Relaxed structures from a DFT study of the Os2Al3-type Ru2Al3(110) / 8 F atoms per nm² / Os2Al3-type Ru2Al3(110) junction

They can include metastable forms and reference structures, such as a clean host or a free molecule. Learned potentials proposed many of the starting structures, and made any amorphous part.

One of the parted halves (Al30Ru19), relaxed in r2SCAN with the first 20 atoms held:
49
Lattice="7.4671 0 0 2.5361 8.3256 0 0 0 37" pbc="T T F"
Ru 6.021 0.44 6.5
Al 3.284 1.274 6.5
Al 0.634 2.081 6.5
Al 5.451 2.888 6.5
Ru 2.714 3.722 6.5
Ru 7.289 4.603 6.5
Al 4.552 5.437 6.5
Al 1.902 6.244 6.5
Al 6.719 7.051 6.5
Ru 3.982 7.885 6.5
Al 0 0 8.676
Al 4.817 0.807 8.676
Ru 2.08 1.641 8.676
Ru 6.655 2.522 8.676
Al 3.918 3.356 8.676
Al 1.268 4.163 8.676
Al 6.085 4.97 8.676
Ru 3.348 5.804 8.676
Ru 7.923 6.685 8.676
Al 5.186 7.519 8.676
Ru 6.019 0.438 10.832
Al 3.285 1.272 10.835
Al 0.633 2.073 10.85
Al 5.451 2.89 10.834
Ru 2.719 3.722 10.848
Ru 7.297 4.602 10.839
Al 4.557 5.436 10.84
Al 1.907 6.251 10.842
Al 6.71 7.052 10.852
Ru 3.995 7.88 10.868
Al 7.46 0.007 12.993
Al 4.818 0.79 12.987
Ru 2.112 1.608 13.037
Ru 6.643 2.524 12.991
Al 3.96 3.346 13.026
Al 1.275 4.149 13.018
Al 6.105 4.981 13.01
Ru 3.387 5.811 13.035
Ru 7.942 6.68 13.002
Al 5.195 7.511 13.091
Ru 6.019 0.47 15.112
Al 8.101 2.153 15.066
Ru 2.731 3.694 15.139
Al 1.91 6.146 15.067
Al 3.411 1.259 15.195
Ru 7.302 4.589 15.16
Al 4.644 5.369 15.198
Al 5.432 2.906 15.288
Al 6.874 6.997 15.315

One of the parted halves (Al33F5Ru23), relaxed in r2SCAN with the first 20 atoms held:
61
Lattice="7.4671 0 0 2.5361 8.3256 0 0 0 37" pbc="T T F"
Al 4.955 0.793 26.183
Al 2.305 1.6 26.183
Ru 7.035 2.434 26.183
Ru 4.143 3.315 26.183
Al 1.406 4.148 26.183
Al 6.223 4.956 26.183
Al 3.573 5.763 26.183
Ru 8.303 6.596 26.183
Ru 5.411 7.477 26.183
Al 2.674 8.311 26.183
Ru 6.401 0.352 28.358
Ru 3.509 1.233 28.358
Al 0.771 2.067 28.358
Al 5.589 2.874 28.358
Al 2.939 3.681 28.358
Ru 7.669 4.515 28.358
Ru 4.777 5.396 28.358
Al 2.04 6.23 28.358
Al 6.857 7.037 28.358
Al 4.207 7.844 28.358
F 7.412 0.947 15.999
F 8.095 3.673 16.047
F 5.927 5.657 16.344
Al 9.663 8.024 17.182
F 2.873 4.053 17.297
Al 8.721 4.754 17.257
F 3.915 7.617 17.318
Ru 7.033 2.458 17.516
Ru 7.629 6.89 17.665
Al 4.874 1.131 17.76
Al 5.899 4.744 17.786
Al 3.056 3.689 19.232
Al 4.288 7.77 19.171
Ru 6.44 0.337 19.604
Al 0.903 2.008 19.581
Ru 5.508 2.882 19.585
Ru 7.732 4.507 19.57
Al 2.114 6.235 19.619
Ru 3.473 1.217 19.758
Ru 4.825 5.398 19.856
Al 6.857 7.037 19.925
Al 1.478 4.116 21.743
Al 2.746 8.3 21.746
Al 4.981 0.791 21.842
Ru 7.059 2.427 21.752
Ru 4.111 3.313 21.823
Ru 8.377 6.573 21.846
Al 2.291 1.598 21.899
Al 6.272 4.939 21.884
Al 3.544 5.775 21.913
Ru 5.37 7.491 21.878
Ru 6.418 0.35 23.992
Ru 3.517 1.242 24.033
Al 0.753 2.074 24.013
Al 5.584 2.875 23.98
Al 2.924 3.681 24.01
Ru 7.687 4.507 24
Ru 4.776 5.384 24.034
Al 2.034 6.231 24.049
Al 6.848 7.041 23.999
Al 4.197 7.852 24.022

One of the parted halves (Al30FRu19), relaxed in r2SCAN with the first 20 atoms held:
50
Lattice="7.4671 0 0 2.5361 8.3256 0 0 0 37" pbc="T T F"
Ru 6.021 0.44 6.5
Al 3.284 1.274 6.5
Al 0.634 2.081 6.5
Al 5.451 2.888 6.5
Ru 2.714 3.722 6.5
Ru 7.289 4.603 6.5
Al 4.552 5.437 6.5
Al 1.902 6.244 6.5
Al 6.719 7.051 6.5
Ru 3.982 7.885 6.5
Al 0 0 8.676
Al 4.817 0.807 8.676
Ru 2.08 1.641 8.676
Ru 6.655 2.522 8.676
Al 3.918 3.356 8.676
Al 1.268 4.163 8.676
Al 6.085 4.97 8.676
Ru 3.348 5.804 8.676
Ru 7.923 6.685 8.676
Al 5.186 7.519 8.676
Ru 6.004 0.442 10.838
Al 0.631 2.071 10.841
Al 5.444 2.894 10.836
Ru 7.296 4.602 10.842
Al 4.55 5.439 10.843
Al 6.72 7.045 10.837
Ru 3.993 7.88 10.844
Al 3.297 1.266 10.853
Ru 2.722 3.72 10.86
Al 9.369 6.252 10.851
Al 0.005 0.006 12.915
Ru 2.093 1.598 13.05
Ru 6.644 2.528 12.986
Al 3.95 3.341 13.036
Al 1.268 4.159 13.032
Al 6.096 4.982 13.001
Ru 7.916 6.687 13.022
Al 5.212 7.507 13.019
Al 4.83 0.792 13.067
Ru 3.386 5.822 13.056
Ru 6.24 0.375 15.076
Al 8.101 2.223 15.078
Al 1.917 6.09 15.106
Al 3.296 1.283 15.238
Ru 2.719 3.675 15.155
Ru 7.237 4.623 15.169
Al 4.673 5.232 15.19
Al 5.449 2.769 15.281
Al 6.971 7.028 15.41
F 5.654 8.074 16.207

One of the parted halves (Al33F4Ru23), relaxed in r2SCAN with the first 20 atoms held:
60
Lattice="7.4671 0 0 2.5361 8.3256 0 0 0 37" pbc="T T F"
Al 4.955 0.793 26.183
Al 2.305 1.6 26.183
Ru 7.035 2.434 26.183
Ru 4.143 3.315 26.183
Al 1.406 4.148 26.183
Al 6.223 4.956 26.183
Al 3.573 5.763 26.183
Ru 8.303 6.596 26.183
Ru 5.411 7.477 26.183
Al 2.674 8.311 26.183
Ru 6.401 0.352 28.358
Ru 3.509 1.233 28.358
Al 0.771 2.067 28.358
Al 5.589 2.874 28.358
Al 2.939 3.681 28.358
Ru 7.669 4.515 28.358
Ru 4.777 5.396 28.358
Al 2.04 6.23 28.358
Al 6.857 7.037 28.358
Al 4.207 7.844 28.358
F 7.252 0.89 15.993
F 4.381 0.266 16.365
Al 9.712 7.972 17.215
F 2.792 3.852 17.255
Al 8.622 4.487 17.317
F 3.982 7.661 17.261
Ru 7.052 2.462 17.545
Ru 7.682 6.669 17.617
Al 4.736 1.114 17.813
Al 6.008 4.686 17.775
Al 4.32 7.79 19.136
Al 3.073 3.646 19.259
Ru 6.417 0.307 19.542
Al 0.912 1.99 19.612
Ru 5.531 2.886 19.589
Ru 7.746 4.483 19.649
Al 2.136 6.197 19.561
Ru 3.46 1.22 19.834
Ru 4.82 5.408 19.79
Al 6.859 7.028 19.873
Al 2.747 8.295 21.728
Ru 7.052 2.418 21.76
Ru 4.12 3.329 21.84
Al 1.488 4.124 21.779
Ru 8.385 6.582 21.821
Al 4.994 0.793 21.859
Al 2.278 1.608 21.938
Al 6.258 4.947 21.861
Al 3.564 5.781 21.883
Ru 5.382 7.497 21.867
Ru 6.42 0.348 23.994
Ru 3.521 1.238 24.04
Al 0.747 2.075 24.025
Al 5.583 2.876 23.985
Al 2.929 3.682 24.02
Ru 7.682 4.511 23.997
Ru 4.776 5.388 24.034
Al 2.037 6.231 24.034
Al 6.852 7.039 23.991
Al 4.198 7.85 24.014

One of the parted halves (Al30F2Ru19), relaxed in r2SCAN with the first 20 atoms held:
51
Lattice="7.4671 0 0 2.5361 8.3256 0 0 0 37" pbc="T T F"
Ru 6.021 0.44 6.5
Al 3.284 1.274 6.5
Al 0.634 2.081 6.5
Al 5.451 2.888 6.5
Ru 2.714 3.722 6.5
Ru 7.289 4.603 6.5
Al 4.552 5.437 6.5
Al 1.902 6.244 6.5
Al 6.719 7.051 6.5
Ru 3.982 7.885 6.5
Al 0 0 8.676
Al 4.817 0.807 8.676
Ru 2.08 1.641 8.676
Ru 6.655 2.522 8.676
Al 3.918 3.356 8.676
Al 1.268 4.163 8.676
Al 6.085 4.97 8.676
Ru 3.348 5.804 8.676
Ru 7.923 6.685 8.676
Al 5.186 7.519 8.676
Ru 6.008 0.444 10.84
Al 3.29 1.267 10.846
Al 0.632 2.072 10.846
Al 5.444 2.895 10.829
Ru 2.719 3.721 10.845
Ru 7.29 4.61 10.849
Al 4.56 5.438 10.845
Ru 3.992 7.878 10.843
Al 9.369 6.254 10.854
Al 6.72 7.05 10.851
Al 0.004 0.005 12.936
Al 4.819 0.801 13.042
Ru 2.096 1.599 13.039
Ru 6.635 2.547 12.98
Al 3.947 3.351 13.014
Al 8.727 4.173 13.02
Al 6.076 4.997 13.042
Ru 3.378 5.813 13.046
Ru 7.914 6.696 13.042
Al 5.195 7.507 13.034
Ru 6.179 0.443 15.075
Al 8.084 2.193 15.059
Ru 2.681 3.628 15.105
Al 3.341 1.271 15.232
Ru 7.281 4.641 15.18
Al 2.011 6.166 15.163
Al 5.424 2.865 15.25
Al 4.62 5.353 15.271
Al 6.999 7.022 15.437
F 5.673 8.072 16.208
F 3.49 6.288 16.394

One of the parted halves (Al33F3Ru23), relaxed in r2SCAN with the first 20 atoms held:
59
Lattice="7.4671 0 0 2.5361 8.3256 0 0 0 37" pbc="T T F"
Al 4.955 0.793 26.183
Al 2.305 1.6 26.183
Ru 7.035 2.434 26.183
Ru 4.143 3.315 26.183
Al 1.406 4.148 26.183
Al 6.223 4.956 26.183
Al 3.573 5.763 26.183
Ru 8.303 6.596 26.183
Ru 5.411 7.477 26.183
Al 2.674 8.311 26.183
Ru 6.401 0.352 28.358
Ru 3.509 1.233 28.358
Al 0.771 2.067 28.358
Al 5.589 2.874 28.358
Al 2.939 3.681 28.358
Ru 7.669 4.515 28.358
Ru 4.777 5.396 28.358
Al 2.04 6.23 28.358
Al 6.857 7.037 28.358
Al 4.207 7.844 28.358
F 7.443 0.97 15.961
F 2.731 3.913 17.229
Al 9.664 8.065 17.17
Al 8.58 4.61 17.318
F 3.917 7.639 17.322
Ru 7.057 2.496 17.546
Ru 7.63 6.824 17.676
Al 4.865 1.115 17.788
Al 6.001 4.713 17.766
Al 3.076 3.665 19.208
Al 4.23 7.8 19.197
Ru 6.449 0.32 19.619
Al 0.913 2.016 19.614
Ru 5.539 2.878 19.581
Al 2.101 6.204 19.568
Ru 7.718 4.5 19.663
Ru 3.469 1.208 19.771
Ru 4.824 5.414 19.785
Al 6.852 7.039 19.931
Al 4.978 0.794 21.848
Ru 7.045 2.422 21.755
Ru 4.109 3.323 21.819
Al 1.485 4.116 21.775
Ru 8.382 6.575 21.839
Al 2.749 8.295 21.767
Al 2.294 1.599 21.907
Al 6.248 4.947 21.873
Al 3.554 5.774 21.876
Ru 5.365 7.492 21.878
Ru 6.417 0.35 23.999
Ru 3.517 1.24 24.033
Al 0.751 2.074 24.016
Al 5.582 2.876 23.979
Al 2.929 3.679 24.015
Ru 7.684 4.508 24.001
Ru 4.772 5.387 24.031
Al 2.04 6.229 24.039
Al 6.851 7.038 23.993
Al 4.198 7.851 24.027

One of the parted halves (Al29F3Ru19), relaxed in r2SCAN with the first 20 atoms held:
51
Lattice="7.4671 0 0 2.5361 8.3256 0 0 0 37" pbc="T T F"
Ru 6.021 0.44 6.5
Al 3.284 1.274 6.5
Al 0.634 2.081 6.5
Al 5.451 2.888 6.5
Ru 2.714 3.722 6.5
Ru 7.289 4.603 6.5
Al 4.552 5.437 6.5
Al 1.902 6.244 6.5
Al 6.719 7.051 6.5
Ru 3.982 7.885 6.5
Al 0 0 8.676
Al 4.817 0.807 8.676
Ru 2.08 1.641 8.676
Ru 6.655 2.522 8.676
Al 3.918 3.356 8.676
Al 1.268 4.163 8.676
Al 6.085 4.97 8.676
Ru 3.348 5.804 8.676
Ru 7.923 6.685 8.676
Al 5.186 7.519 8.676
Ru 6.022 0.443 10.833
Al 3.28 1.27 10.836
Al 5.449 2.894 10.821
Ru 2.712 3.73 10.839
Ru 7.29 4.608 10.846
Al 6.743 7.045 10.849
Ru 3.986 7.876 10.844
Al 0.631 2.073 10.853
Al 4.563 5.439 10.852
Al 9.37 6.253 10.896
Al 0.008 0.008 12.994
Al 4.833 0.806 12.999
Ru 2.104 1.592 13.038
Ru 6.627 2.542 12.973
Al 3.922 3.362 12.982
Al 8.73 4.164 13.027
Al 5.238 7.511 12.986
Al 6.08 4.99 13.05
Ru 3.422 5.82 13.094
Ru 7.947 6.693 13.053
Al 8.012 2.137 15.021
Ru 6.025 0.486 15.111
Ru 2.709 3.502 15.104
Al 3.369 0.985 15.187
Al 5.323 2.911 15.178
Ru 7.238 4.542 15.166
Al 1.991 6.043 15.169
Al 4.9 5.846 15.27
F 5.431 7.64 15.865
F 3.522 5.908 16.425
F 8.703 7.076 16.393

One of the parted halves (Al34F2Ru23), relaxed in r2SCAN with the first 20 atoms held:
59
Lattice="7.4671 0 0 2.5361 8.3256 0 0 0 37" pbc="T T F"
Al 4.955 0.793 26.183
Al 2.305 1.6 26.183
Ru 7.035 2.434 26.183
Ru 4.143 3.315 26.183
Al 1.406 4.148 26.183
Al 6.223 4.956 26.183
Al 3.573 5.763 26.183
Ru 8.303 6.596 26.183
Ru 5.411 7.477 26.183
Al 2.674 8.311 26.183
Ru 6.401 0.352 28.358
Ru 3.509 1.233 28.358
Al 0.771 2.067 28.358
Al 5.589 2.874 28.358
Al 2.939 3.681 28.358
Ru 7.669 4.515 28.358
Ru 4.777 5.396 28.358
Al 2.04 6.23 28.358
Al 6.857 7.037 28.358
Al 4.207 7.844 28.358
F 2.411 3.983 16.286
F 3.916 7.753 16.646
Al 8.634 4.573 17.235
Al 9.752 8.184 17.343
Ru 7.1 2.399 17.456
Al 4.951 1.153 17.67
Al 6.045 4.684 17.66
Ru 7.722 6.812 17.676
Al 5.368 7.447 17.721
Al 0.897 2.048 19.511
Ru 5.547 2.896 19.513
Al 3.067 3.655 19.543
Al 2.137 6.189 19.475
Ru 3.458 1.139 19.647
Ru 7.778 4.494 19.593
Ru 6.462 0.334 19.676
Ru 4.813 5.495 19.655
Al 4.058 7.878 19.878
Al 6.918 7.019 19.957
Ru 7.027 2.451 21.721
Al 4.945 0.8 21.827
Al 2.289 1.6 21.834
Ru 4.141 3.314 21.809
Al 1.457 4.116 21.806
Al 6.237 4.949 21.816
Al 3.546 5.774 21.831
Ru 8.388 6.56 21.84
Al 0.113 0.016 21.937
Ru 5.399 7.48 21.894
Ru 6.384 0.361 24.029
Ru 3.506 1.243 24.011
Al 0.759 2.072 23.995
Al 5.591 2.883 23.993
Al 2.934 3.678 24.016
Ru 7.681 4.508 23.996
Ru 4.77 5.39 24.012
Al 2.053 6.225 24.037
Al 6.866 7.026 24.014
Al 4.217 7.847 24.053

One of the parted halves (Al33F4Ru23, net moment 2.6 μB), relaxed in r2SCAN with the first 20 atoms held:
60
Lattice="7.4671 0 0 2.5361 8.3256 0 0 0 37" pbc="T T F"
Al 4.955 0.793 26.183
Al 2.305 1.6 26.183
Ru 7.035 2.434 26.183
Ru 4.143 3.315 26.183
Al 1.406 4.148 26.183
Al 6.223 4.956 26.183
Al 3.573 5.763 26.183
Ru 8.303 6.596 26.183
Ru 5.411 7.477 26.183
Al 2.674 8.311 26.183
Ru 6.401 0.352 28.358
Ru 3.509 1.233 28.358
Al 0.771 2.067 28.358
Al 5.589 2.874 28.358
Al 2.939 3.681 28.358
Ru 7.669 4.515 28.358
Ru 4.777 5.396 28.358
Al 2.04 6.23 28.358
Al 6.857 7.037 28.358
Al 4.207 7.844 28.358
F 7.319 0.856 15.992
F 8.153 3.579 16
Al 8.639 4.742 17.208
Al 9.6 7.954 17.205
F 2.823 4.094 17.298
F 3.861 7.573 17.327
Ru 7.011 2.434 17.495
Ru 7.496 6.837 17.675
Al 4.856 1.137 17.766
Al 5.973 4.712 17.789
Al 3.032 3.686 19.198
Al 4.218 7.799 19.212
Ru 6.428 0.329 19.614
Al 0.906 2.015 19.575
Ru 5.545 2.881 19.613
Ru 7.73 4.497 19.612
Al 2.102 6.21 19.636
Ru 3.481 1.209 19.737
Ru 4.826 5.404 19.798
Al 6.85 7.042 19.962
Ru 7.063 2.424 21.752
Ru 4.115 3.32 21.812
Al 1.488 4.115 21.757
Ru 8.379 6.571 21.848
Al 2.746 8.297 21.761
Al 4.97 0.787 21.855
Al 2.29 1.6 21.885
Al 6.255 4.95 21.877
Al 3.559 5.772 21.897
Ru 5.36 7.498 21.881
Ru 6.419 0.35 23.997
Ru 3.514 1.243 24.029
Al 0.757 2.074 24.014
Al 5.585 2.875 23.976
Al 2.928 3.68 24.014
Ru 7.687 4.506 23.997
Ru 4.775 5.385 24.033
Al 2.038 6.228 24.047
Al 6.848 7.04 23.998
Al 4.196 7.852 24.029
